Relaxed structures: CaLaIr

One point defect at a time was put into CaLaIr: La vacancy; Ir vacancy. The perfect cell has 24 atoms. Its lattice was held, and the atoms relaxed.

CaLaIr (Pnma), relaxed in r2SCAN:
{"group": "Pnma", "cell": {"a": 8.165, "b": 4.48, "c": 8.791}, "sites": [["Ca", "4c", 0.018, 0.25, 0.1646], ["Ir", "4c", 0.2247, 0.75, 0.3931], ["La", "4c", 0.1607, 0.25, 0.5731]]}

CaLaIr (Pnma), relaxed in PBEsol:
{"group": "Pnma", "cell": {"a": 7.932, "b": 4.499, "c": 8.708}, "sites": [["Ca", "4c", 0.0195, 0.25, 0.1648], ["Ir", "4c", 0.2223, 0.75, 0.3918], ["La", "4c", 0.1564, 0.25, 0.5752]]}

A neutral La vacancy in CaLaIr (Pnma), 24-atom cell, relaxed in r2SCAN:
23
Lattice="0 -8.9603 0 8.1649 -4.4802 0 0 4.4802 8.7914" pbc="T T T"
La 5.343 -3.36 0.541
Ir 2.258 -3.36 0.901
Ir 1.697 -7.84 1.019
Ca 7.751 -9.814 1.377
Ca 7.751 -5.866 1.377
Ca 4.135 -5.88 2.831
Ca 4.135 -0.841 2.831
Ir 6.482 -7.84 3.528
Ir 6.302 -3.36 3.465
La 1.205 1.12 3.711
La 1.558 -3.36 3.809
La 6.939 -10.03 5.079
La 6.939 -5.65 5.079
Ir 1.898 -5.62 5.419
Ir 1.898 -1.1 5.419
Ca 4.25 -7.84 5.95
Ca 4.461 -3.36 5.873
Ca 0.358 1.12 7.285
Ca 0.007 -3.36 7.38
Ir 5.79 -5.666 7.72
Ir 5.79 -1.055 7.72
La 2.835 -5.402 8.263
La 2.835 -1.319 8.263

A neutral La vacancy in CaLaIr (Pnma), 24-atom cell, relaxed in PBEsol:
23
Lattice="0 -8.9987 0 7.9317 -4.4994 0 0 4.4994 8.7082" pbc="T T T"
La 5.144 -3.375 0.608
Ir 2.201 -3.375 0.885
Ir 1.664 -7.874 1.005
Ca 7.537 -9.856 1.365
Ca 7.537 -5.892 1.365
Ca 3.986 -5.934 2.812
Ca 3.986 -0.815 2.812
Ir 6.12 -3.375 3.421
Ir 6.324 -7.874 3.498
La 1.488 -3.375 3.743
La 1.123 1.125 3.66
La 6.77 -10.069 5.044
La 6.77 -5.679 5.044
Ir 1.844 -5.649 5.357
Ir 1.844 -1.1 5.357
Ca 4.332 -3.375 5.794
Ca 4.121 -7.874 5.917
Ca 0.336 1.125 7.226
Ca 7.916 -7.874 7.318
Ir 5.635 -5.69 7.649
Ir 5.635 -1.059 7.649
La 2.796 -5.401 8.159
La 2.796 -1.348 8.159

A neutral Ir vacancy in CaLaIr (Pnma), 24-atom cell, relaxed in r2SCAN:
23
Lattice="0 -8.9603 0 8.1649 -4.4802 0 0 4.4802 8.7914" pbc="T T T"
La 5.451 -3.36 0.612
La 5.462 -7.84 0.682
Ir 2.301 -7.84 0.925
Ir 2.269 -3.36 1.018
Ca 8.155 -10.192 1.351
Ca 8.155 -5.488 1.351
Ca 3.769 -5.439 2.895
Ca 3.769 -1.281 2.895
Ir 6.32 -3.36 3.558
La 1.165 -3.36 3.796
La 1.272 1.12 3.787
La 6.808 -10.093 5.088
La 6.808 -5.588 5.088
Ir 1.819 -5.594 5.345
Ir 1.819 -1.126 5.345
Ca 4.084 -7.84 5.875
Ca 4.21 -3.36 5.855
Ca 0.224 -3.36 7.268
Ca 0.178 1.12 7.362
Ir 5.955 -5.547 7.847
Ir 5.955 -1.173 7.847
La 2.837 -5.593 8.134
La 2.837 -1.127 8.134

A neutral Ir vacancy in CaLaIr (Pnma), 24-atom cell, relaxed in PBEsol:
23
Lattice="0 -8.9987 0 7.9317 -4.4994 0 0 4.4994 8.7082" pbc="T T T"
La 5.261 -3.375 0.616
La 5.262 -7.874 0.732
Ir 2.259 -7.874 0.917
Ir 2.212 -3.375 1.033
Ca 7.913 -10.249 1.339
Ca 7.913 -5.499 1.339
Ca 3.653 -5.44 2.874
Ca 3.653 -1.309 2.874
Ir 6.16 -3.375 3.487
La 1.066 -3.375 3.724
La 1.22 1.125 3.732
La 6.651 -10.141 5.046
La 6.651 -5.606 5.046
Ir 1.749 -5.609 5.297
Ir 1.749 -1.14 5.297
Ca 3.996 -7.874 5.8
Ca 4.09 -3.375 5.807
Ca 0.242 -3.375 7.199
Ca 0.165 1.125 7.309
Ir 5.777 -5.56 7.776
Ir 5.777 -1.189 7.776
La 2.793 -5.628 8.037
La 2.793 -1.121 8.037
